Relaxed structures from a DFT study of In on Al's site at the antiphase boundary on (110) in AlAs (F-43m)

They can include metastable forms and reference structures, such as a clean host or a free molecule. Learned potentials proposed many of the starting structures, and made any amorphous part.

A guest at one site (Al107As108In), relaxed in r2SCAN:
216
Lattice="0 11.3577 0 -12.0466 0 0 0 0 36.3408" pbc="T T T"
Al -10.039 3.057 0.903
Al -6.023 3.058 0.903
Al -2.008 3.057 0.903
As -8.031 4.475 0.888
As -4.016 4.475 0.888
As 0 4.474 0.886
Al -10.039 8.736 0.903
Al -6.023 8.736 0.903
Al -2.008 8.736 0.903
As -8.031 10.154 0.888
As -4.016 10.154 0.888
As 0 10.154 0.888
Al -8.031 0.22 2.884
Al -4.016 0.22 2.884
Al 0 0.22 2.884
As -10.039 1.636 2.92
As -6.023 1.637 2.921
As -2.008 1.636 2.92
Al -8.031 5.898 2.885
Al -4.015 5.898 2.885
Al 0 5.899 2.881
As -10.039 7.315 2.92
As -6.023 7.314 2.921
As -2.008 7.315 2.92
Al -10.039 3.078 4.923
Al -6.023 3.079 4.924
Al -2.008 3.078 4.923
As -8.032 4.483 4.876
As -4.015 4.483 4.876
As 0 4.482 4.869
Al -10.039 8.758 4.923
Al -6.023 8.757 4.923
Al -2.008 8.758 4.923
As -8.031 10.162 4.874
As -4.016 10.162 4.874
As 0 10.162 4.875
As -10.038 1.542 6.884
As -6.023 1.546 6.885
As -2.009 1.542 6.884
As -10.039 7.225 6.884
As -6.023 7.223 6.885
As -2.008 7.225 6.884
Al -8.03 0.084 6.976
Al -4.017 0.084 6.976
Al 0 0.084 6.977
Al -8.032 5.765 6.977
Al -4.015 5.765 6.977
Al 0 5.765 6.967
Al 0 4.172 8.938
As -10.039 2.715 9.046
As -6.023 2.722 9.046
As -2.008 2.715 9.046
Al -8.034 4.176 8.956
Al -4.013 4.177 8.956
As -10.038 8.396 9.047
As -2.009 8.396 9.048
Al -8.029 9.855 8.956
Al -4.018 9.855 8.956
Al 0 9.855 8.959
As -6.023 8.392 9.05
Al -10.038 1.184 11.011
Al -6.023 1.192 11.009
Al -2.009 1.183 11.011
As 0 5.455 11.033
Al -10.038 6.86 11.007
Al -6.024 6.85 11.007
Al -2.009 6.86 11.007
As -8.034 5.45 11.062
As -4.013 5.45 11.062
As -8.026 11.141 11.055
As -4.021 11.141 11.055
As 0 11.138 11.06
As -10.039 2.62 13.021
As -6.024 2.623 13.022
As -2.008 2.62 13.021
Al 0 4.04 13.019
As -10.03 8.318 13
As -6.024 8.287 13.011
As -2.017 8.318 13
Al -8.017 9.717 13.038
Al -4.03 9.717 13.038
Al -8.032 4.039 13.057
Al -4.015 4.039 13.057
Al 0 9.722 13.05
As 0 5.546 14.938
Al -10.022 1.174 15.024
Al -6.023 1.198 15.039
Al -2.025 1.174 15.024
Al -10.022 6.909 15.021
Al -6.023 6.876 15.04
Al -2.025 6.909 15.021
As -8.017 11.119 15.045
As -4.03 11.119 15.045
As -8.034 5.461 15.057
As -4.013 5.461 15.057
As 0 11.137 15.056
As -9.93 2.533 17.06
As -2.117 2.533 17.06
As -6.023 2.614 17.06
Al -8.012 4.041 17.06
Al -4.035 4.041 17.06
In 0 4.044 17.059
As -10.039 8.299 17.06
As -6.024 8.29 17.06
As -2.008 8.299 17.06
Al -8.028 9.715 17.06
Al -4.019 9.715 17.06
Al 0 9.72 17.06
Al -10.022 1.174 19.096
Al -6.023 1.198 19.08
Al -2.025 1.174 19.096
As -8.034 5.461 19.063
As -4.013 5.461 19.063
Al -10.022 6.909 19.099
Al -6.024 6.876 19.08
Al -2.025 6.909 19.099
As -8.017 11.119 19.074
As -4.03 11.119 19.074
As 0 11.137 19.064
As 0 5.546 19.181
As -10.039 2.62 21.099
As -6.024 2.623 21.097
As -2.008 2.62 21.099
Al -8.032 4.039 21.062
Al -4.015 4.039 21.063
Al 0 4.04 21.1
As -10.03 8.318 21.119
As -6.024 8.287 21.109
As -2.017 8.318 21.12
Al -8.017 9.717 21.082
Al -4.03 9.717 21.082
Al 0 9.723 21.069
Al -10.038 1.184 23.108
Al -6.024 1.192 23.111
Al -2.009 1.184 23.108
As -8.034 5.45 23.058
As -4.013 5.45 23.058
As 0 5.456 23.086
Al -10.038 6.86 23.113
Al -6.024 6.85 23.112
Al -2.009 6.86 23.113
As -8.026 11.141 23.065
As -4.021 11.142 23.065
As 0 11.138 23.06
As -10.039 2.715 25.073
As -6.024 2.722 25.074
As -2.008 2.715 25.073
As -10.038 8.396 25.072
As -6.023 8.392 25.069
As -2.009 8.396 25.072
Al -8.034 4.177 25.163
Al -4.013 4.176 25.163
Al 0 4.172 25.181
Al -8.029 9.855 25.163
Al -4.018 9.855 25.163
Al 0 9.855 25.161
Al -8.03 0.084 27.144
Al -4.017 0.084 27.144
Al 0 0.084 27.143
Al -8.032 5.765 27.143
Al -4.015 5.765 27.143
As -10.038 1.542 27.235
As -6.023 1.546 27.234
As -2.009 1.542 27.235
Al 0 5.765 27.153
As -10.039 7.225 27.236
As -6.023 7.223 27.234
As -2.008 7.225 27.236
Al -10.039 3.078 29.196
Al -6.023 3.079 29.196
Al -2.008 3.078 29.196
As -8.032 4.483 29.243
As -4.015 4.483 29.243
Al -10.039 8.758 29.197
Al -6.023 8.757 29.196
Al -2.008 8.758 29.197
As -8.031 10.162 29.245
As -4.016 10.162 29.245
As 0 10.162 29.245
As 0 4.482 29.25
Al -8.031 0.22 31.236
Al -4.016 0.22 31.236
Al 0 0.22 31.235
As -10.039 1.636 31.199
As -6.023 1.637 31.199
As -2.008 1.636 31.199
Al -8.031 5.898 31.235
Al -4.015 5.898 31.235
Al 0 5.899 31.238
As -10.039 7.315 31.199
As -6.023 7.314 31.199
As -2.008 7.315 31.199
Al -10.039 3.057 33.217
Al -6.023 3.058 33.217
Al -2.008 3.057 33.217
As -8.031 4.475 33.232
As -4.016 4.475 33.232
As 0 4.474 33.233
Al -10.039 8.736 33.217
Al -6.023 8.736 33.216
Al -2.008 8.736 33.217
As -8.031 10.154 33.232
As -4.016 10.154 33.232
As 0 10.154 33.232
Al -8.031 0.217 35.23
Al -4.016 0.217 35.23
Al 0 0.217 35.23
As -10.039 1.637 35.23
As -6.023 1.638 35.23
As -2.008 1.637 35.23
Al -8.031 5.896 35.23
Al -4.016 5.896 35.23
Al 0 5.896 35.23
As -10.039 7.316 35.23
As -6.023 7.316 35.23
As -2.008 7.316 35.23
